Relaxed structures from a DFT study of the gas-phase protolysis Pt(CH2CHCH2)2 + N2H4 → Pt(CH2CHCH2)(NH2NH) + CH3CHCH2

They can include metastable forms and fragments. Learned potentials proposed many of the starting structures.

A free molecule (3 C, 8 H, 2 N and 1 Pt atoms, singlet), relaxed in ωB97X-D3(BJ):
14
pbc="F F F"
Pt -0.204 -0.217 0.162
C 1.455 1.139 -0.011
H 2.223 1.195 0.766
H 1.014 2.102 -0.297
C 1.531 0.081 -0.952
H 2.283 -0.705 -0.813
C 0.428 -0.153 -1.839
H -0.068 0.697 -2.323
H 0.442 -1.07 -2.437
N -1.894 -1.198 0.724
H -2.732 -0.718 0.398
N -1.39 -0.439 1.843
H -1.128 -1.046 2.61
H -1.96 0.333 2.168

The products' complex (6 C, 14 H, 2 N and 1 Pt atoms, singlet), relaxed in ωB97X-D3(BJ):
23
pbc="F F F"
Pt 0.519 -0.306 -0.098
C 0.089 1.825 0.028
H -0.417 2.107 -0.899
H 1.028 2.329 0.274
C -0.638 1.183 1.028
H -0.224 1.182 2.044
C -2.109 0.876 0.925
H -2.423 0.857 -0.127
H -2.684 1.651 1.461
C 2.073 -0.408 1.4
H 1.941 0.061 2.38
H 2.99 -0.125 0.871
C 1.492 -1.683 1.178
H 0.851 -2.137 1.941
C 1.497 -2.187 -0.166
H 0.92 -3.089 -0.391
H 2.405 -2.059 -0.768
N -0.612 -0.523 -1.738
H -0.253 -1.189 -2.411
H -2.343 -0.095 1.385
N -1.264 0.562 -2.385
H -0.702 0.938 -3.146
H -2.135 0.23 -2.788
